Relaxed structures: I4/mmm Bi2O2Se(112) on Fm-3m BaO(100)

3 cells of Bi2O2Se(112) on 7 of BaO(100), with [1-31] along [01-3]; the film is strained by +0.7% and −4.2% in the plane and +1.8% along its normal. The learned potential PET-MAD placed the film on the substrate, for up to three pairs of terminations. DFT then relaxed up to 6 Å on each side of the interface, with the rest of the substrate held and the rest of the film rigid, and the same atoms of each slab alone.

The interface (49 Ba, 54 Bi, 103 O and 27 Se atoms), relaxed in r2SCAN+rVV10:
233
Lattice="3.9007 7.8013 0 -11.702 3.9007 0 0 0 53.76" pbc="T T F"
Ba -7.802 3.9 6.7
Ba -3.901 3.9 6.7
Ba -0.001 3.9 6.7
Ba -7.802 7.8 6.7
Ba -3.901 7.8 6.7
Ba -0.001 7.8 6.7
Ba 3.9 7.8 6.7
O -1.955 1.942 6.838
O -9.757 5.843 6.838
O -5.856 5.843 6.838
O -1.955 5.843 6.838
O 1.945 5.843 6.838
O -5.856 9.743 6.838
O -1.955 9.743 6.838
O -0.007 0.004 9.371
Ba -5.848 1.954 9.43
Ba -1.947 1.954 9.43
O -7.809 3.905 9.371
O -3.908 3.905 9.371
O -0.007 3.905 9.371
Ba -9.749 5.855 9.43
Ba -5.848 5.855 9.43
Ba -1.947 5.855 9.43
Ba 1.953 5.855 9.43
O -7.809 7.806 9.371
O -3.908 7.806 9.371
O -0.007 7.805 9.371
Ba -5.848 9.755 9.43
Ba 0 0 12.21
O -5.851 1.95 12.21
O -1.95 1.95 12.21
Ba -7.801 3.901 12.21
Ba -3.901 3.901 12.21
Ba 0 3.901 12.21
O -9.752 5.851 12.21
O -5.851 5.851 12.21
O -1.95 5.851 12.21
O 1.95 5.851 12.21
Ba -7.801 7.801 12.21
Ba -3.901 7.801 12.21
Ba 0 7.801 12.21
O -5.851 9.752 12.21
O 0 0 14.968
Ba -5.851 1.95 14.968
Ba -1.95 1.95 14.968
O -7.801 3.901 14.968
O -3.901 3.901 14.968
O 0 3.901 14.968
Ba -9.752 5.851 14.968
Ba -5.851 5.851 14.968
Ba -1.95 5.851 14.968
Ba 1.95 5.851 14.968
O -7.801 7.801 14.968
O -3.901 7.801 14.968
O 0 7.801 14.968
Ba -5.851 9.752 14.968
Ba 0 0 17.726
O -5.851 1.95 17.726
O -1.95 1.95 17.726
Ba -7.801 3.901 17.726
Ba -3.901 3.901 17.726
Ba 0 3.901 17.726
O -9.752 5.851 17.726
O -5.851 5.851 17.726
O -1.95 5.851 17.726
O 1.95 5.851 17.726
Ba -7.801 7.801 17.726
Ba -3.901 7.801 17.726
Ba 0 7.801 17.726
O -5.851 9.752 17.726
Ba -5.892 1.978 20.426
Ba -1.896 2.014 20.385
O -3.928 7.816 20.432
Ba 1.958 5.721 20.456
Ba -2.007 5.881 20.468
O -7.798 7.703 20.463
O 0.021 7.825 20.459
O -11.689 3.903 20.56
O 0.042 3.866 20.554
O -7.8 3.97 20.599
O -3.941 3.955 20.613
Ba -9.736 5.847 20.555
Ba -5.821 5.939 20.639
Ba -5.894 9.652 20.599
O -1.938 2.055 22.912
Ba 0.079 7.877 22.95
O -5.762 2.06 23.013
O 1.87 5.744 23.025
O -1.832 6.044 22.989
Ba -7.822 3.72 23.206
Ba 3.638 7.709 23.16
O -5.944 9.899 23.223
Ba -3.776 3.793 23.278
Ba -0.155 4.008 23.405
O -9.826 5.737 23.728
O -5.688 6.119 23.789
Ba -3.438 7.93 23.786
Ba -7.885 8.008 23.941
Bi -10.105 4.954 25.709
Bi -5.373 5.881 25.896
Bi 0.094 7.154 26.275
O -0.235 2.198 26.367
Se -7.478 3.78 26.449
Se -2.276 5.029 26.385
Se 2.985 6.429 26.413
O -6.854 7.356 26.448
O -4.316 7.867 26.369
O -1.625 8.531 26.419
O -2.966 1.333 26.459
O -9.375 6.763 26.476
Bi -4.589 2.649 27.219
Bi -5.899 9.297 27.186
Bi 0.6 4.038 27.282
Bi -1.324 1.206 27.974
Bi -2.878 7.643 28.009
Bi -7.957 6.484 28.204
O -7.02 8.431 28.941
O -4.462 9.066 28.932
O -1.828 9.662 28.935
O -3.153 2.555 28.958
O -0.501 3.191 28.956
Se -10.268 4.144 29.012
Se 0.094 6.789 28.951
O -9.642 7.785 29.008
Se -5.096 5.428 29.069
Bi -7.427 3.241 29.738
Bi -2.292 4.509 29.71
Bi -8.681 9.79 29.773
Bi -4.272 1.649 30.713
Bi -5.523 8.134 30.728
Bi 0.935 2.934 30.765
Se -1.409 0.688 31.511
O -5.965 2.978 31.521
O -3.353 3.599 31.501
O -0.764 4.279 31.521
O 1.848 4.899 31.501
Se -7.91 5.889 31.511
Se -2.709 7.189 31.511
O -7.266 9.48 31.521
O -4.653 10.1 31.501
Bi -10.254 3.657 32.287
Bi -5.053 4.957 32.287
Bi 0.148 6.257 32.287
Bi -1.883 3.361 33.286
Bi -8.384 8.562 33.286
Bi -3.183 9.862 33.286
Se 0.974 2.431 34.062
O -8.784 3.421 34.072
O -6.172 4.041 34.052
O -3.583 4.721 34.072
O -0.971 5.341 34.052
O 1.618 6.021 34.072
Se -5.528 7.632 34.062
Se -0.327 8.932 34.062
O -7.472 10.542 34.052
Bi -7.872 5.399 34.839
Bi -2.671 6.699 34.839
Bi 2.53 8 34.839
Bi -4.702 3.803 35.837
Bi 0.499 5.104 35.837
Bi -6.002 10.305 35.837
Se -1.846 2.873 36.613
O -8.991 4.483 36.603
O -6.402 5.163 36.623
O -3.79 5.784 36.603
O -1.201 6.463 36.623
O 1.411 7.084 36.603
Se -8.347 8.074 36.613
Se -3.146 9.374 36.613
O -7.702 11.664 36.623
Bi -10.691 5.841 37.389
Bi -5.49 7.142 37.389
Bi -0.289 8.442 37.389
Bi -7.52 4.246 38.388
Bi -2.32 5.546 38.388
Bi 2.881 6.846 38.388
O -0.108 1.025 39.154
Se -4.664 3.315 39.164
Se 0.536 4.615 39.164
O -9.221 5.606 39.174
O -6.609 6.226 39.154
O -4.02 6.906 39.174
O -1.408 7.526 39.154
O 1.181 8.206 39.174
Se -5.965 9.816 39.164
Bi -1.808 2.383 39.941
Bi -8.309 7.584 39.941
Bi -3.108 8.884 39.941
Bi -10.339 4.688 40.939
Bi -5.138 5.988 40.939
Bi 0.062 7.288 40.939
O -2.927 1.467 41.706
O -0.338 2.147 41.725
Se -7.483 3.758 41.715
Se -2.282 5.058 41.715
Se 2.918 6.358 41.715
O -9.428 6.668 41.706
O -6.839 7.348 41.725
O -4.227 7.968 41.706
O -1.638 8.648 41.725
Bi -4.627 2.825 42.492
Bi 0.574 4.126 42.492
Bi -5.927 9.326 42.492
Bi -1.465 1.252 43.539
Bi -7.966 6.453 43.539
Bi -2.765 7.753 43.539
O -3.169 2.569 44.258
O -0.519 3.189 44.258
Se -10.303 4.188 44.304
Se -5.102 5.488 44.304
Se 0.099 6.789 44.304
O -9.67 7.77 44.258
O -7.02 8.39 44.258
O -4.469 9.07 44.258
O -1.819 9.69 44.258
Bi -7.429 3.306 45.082
Bi -2.228 4.606 45.082
Bi -8.729 9.807 45.082
Bi -4.295 1.849 46.058
Bi 0.906 3.149 46.058
Bi -5.595 8.35 46.058
Se -1.437 0.687 46.703
O -5.942 3.155 46.705
O -3.414 3.744 46.697
O -0.741 4.455 46.705
O 1.787 5.044 46.697
Se -7.938 5.888 46.703
Se -2.737 7.188 46.703
O -7.242 9.656 46.705
O -4.714 10.245 46.697
Bi -10.301 3.798 47.077
Bi -5.1 5.098 47.077
Bi 0.101 6.398 47.077

The strained slab of I4/mmm Bi2O2Se(112) alone (54 Bi, 54 O and 27 Se atoms), relaxed in r2SCAN+rVV10:
135
Lattice="3.9007 7.8013 0 -11.702 3.9007 0 0 0 34.56" pbc="T T F"
Bi -10.303 4.618 6.794
Bi -5.103 5.918 6.793
Bi 0.098 7.219 6.794
O -2.953 1.345 7.185
O -0.287 2.057 7.199
Se -7.467 3.805 7.182
Se -2.266 5.106 7.182
Se 2.935 6.406 7.182
O -9.454 6.545 7.185
O -6.789 7.257 7.198
O -4.255 7.845 7.186
O -1.588 8.558 7.199
Bi -4.6 2.648 7.853
Bi 0.6 3.948 7.854
Bi -5.901 9.149 7.854
Bi -1.468 1.19 8.805
Bi -7.969 6.391 8.805
Bi -2.769 7.691 8.805
O -5.722 1.923 9.639
O -3.176 2.602 9.638
O -0.521 3.224 9.639
Se -10.3 4.187 9.563
Se -5.099 5.487 9.563
Se 0.101 6.788 9.563
O -9.676 7.803 9.638
O -7.023 8.425 9.639
O -4.476 9.103 9.638
Bi -7.431 3.238 10.332
Bi -2.23 4.538 10.332
Bi -8.732 9.739 10.333
Bi -4.272 1.699 11.424
Bi 0.929 2.999 11.424
Bi -5.572 8.2 11.424
Se -1.415 0.726 12.174
O -5.972 3.016 12.184
O -3.36 3.636 12.164
O -0.771 4.316 12.184
O 1.841 4.936 12.164
Se -7.916 5.927 12.174
Se -2.715 7.227 12.174
O -7.272 9.517 12.184
O -4.66 10.137 12.164
Bi -10.26 3.694 12.951
Bi -5.059 4.994 12.951
Bi 0.141 6.295 12.951
Bi -1.889 3.398 13.949
Bi -8.39 8.599 13.949
Bi -3.189 9.9 13.949
Se 0.967 2.468 14.725
O -8.791 3.458 14.735
O -6.178 4.078 14.716
O -3.59 4.758 14.735
O -0.978 5.379 14.716
O 1.611 6.059 14.735
Se -5.534 7.669 14.725
Se -0.333 8.969 14.725
O -7.479 10.579 14.716
Bi -7.878 5.437 15.502
Bi -2.678 6.737 15.502
Bi 2.523 8.037 15.502
Bi -4.708 3.841 16.5
Bi 0.493 5.141 16.5
Bi -6.008 10.342 16.5
Se -1.852 2.91 17.276
O -11.61 3.9 17.286
O -8.997 4.521 17.267
O -6.409 5.201 17.286
O -3.796 5.821 17.267
O -1.208 6.501 17.286
O 1.404 7.121 17.267
Se -8.353 8.111 17.276
Se -3.152 9.412 17.276
Bi -10.697 5.879 18.053
Bi -5.497 7.179 18.053
Bi -0.296 8.479 18.053
Bi -7.527 4.283 19.051
Bi -2.326 5.583 19.051
Bi 2.875 6.884 19.051
O -0.114 1.062 19.818
Se -4.671 3.353 19.827
Se 0.53 4.653 19.827
O -9.228 5.643 19.837
O -6.615 6.263 19.818
O -4.027 6.943 19.837
O -1.414 7.563 19.818
O 1.174 8.243 19.837
Se -5.971 9.854 19.827
Bi -1.814 2.421 20.604
Bi -8.315 7.621 20.604
Bi -3.115 8.922 20.604
Bi -10.346 4.725 21.602
Bi -5.145 6.026 21.602
Bi 0.056 7.326 21.602
O -2.933 1.504 22.369
O -0.345 2.184 22.388
Se -7.49 3.795 22.378
Se -2.289 5.095 22.378
Se 2.912 6.395 22.378
O -9.434 6.705 22.369
O -6.846 7.385 22.388
O -4.233 8.006 22.369
O -1.645 8.686 22.388
Bi -4.633 2.863 23.155
Bi 0.568 4.163 23.155
Bi -5.933 9.364 23.155
Bi -1.472 1.29 24.203
Bi -7.973 6.491 24.203
Bi -2.772 7.791 24.203
O -5.727 1.926 24.921
O -3.176 2.607 24.921
O -0.526 3.227 24.921
O -9.677 7.807 24.921
O -7.027 8.428 24.921
O -4.476 9.108 24.921
Se -10.309 4.226 24.968
Se -5.109 5.526 24.968
Se 0.092 6.826 24.968
Bi -7.435 3.344 25.745
Bi -2.234 4.644 25.745
Bi 2.966 5.944 25.745
Bi -4.302 1.886 26.721
Bi 0.899 3.187 26.721
Bi -5.602 8.387 26.721
Se -1.444 0.725 27.366
O -5.949 3.192 27.368
O -3.42 3.781 27.36
O -0.748 4.492 27.368
O 1.78 5.081 27.36
Se -7.945 5.925 27.366
Se -2.744 7.226 27.366
O -7.249 9.693 27.368
O -4.721 10.282 27.36
Bi -10.307 3.835 27.74
Bi -5.106 5.136 27.74
Bi 0.094 6.436 27.74
